Relaxed surfaces of KCdSb (P4/nmm)

Miller indices refer to the conventional cell with roughly a = 4.8 Å, c = 8.2 Å. A slab's termination, or an adsorbate's site, needn't be the most stable one. Unless it was free, the lattice is the bulk crystal's, which may come from another functional.

A (001) slab (4 Cd, 4 K and 4 Sb atoms), relaxed in r2SCAN+rVV10:
12
Lattice="4.7855 0 0 0 4.7855 0 0 0 29.4194" pbc="T T F"
K 3.589 3.589 7.802
Sb 1.196 1.196 8.84
Cd 3.589 1.196 10.598
Cd 1.196 3.589 10.598
Sb 3.589 3.589 12.343
K 1.196 1.196 13.418
K 3.589 3.589 16.001
Sb 1.196 1.196 17.077
Cd 3.589 1.196 18.821
Cd 1.196 3.589 18.821
Sb 3.589 3.589 20.579
K 1.196 1.196 21.617
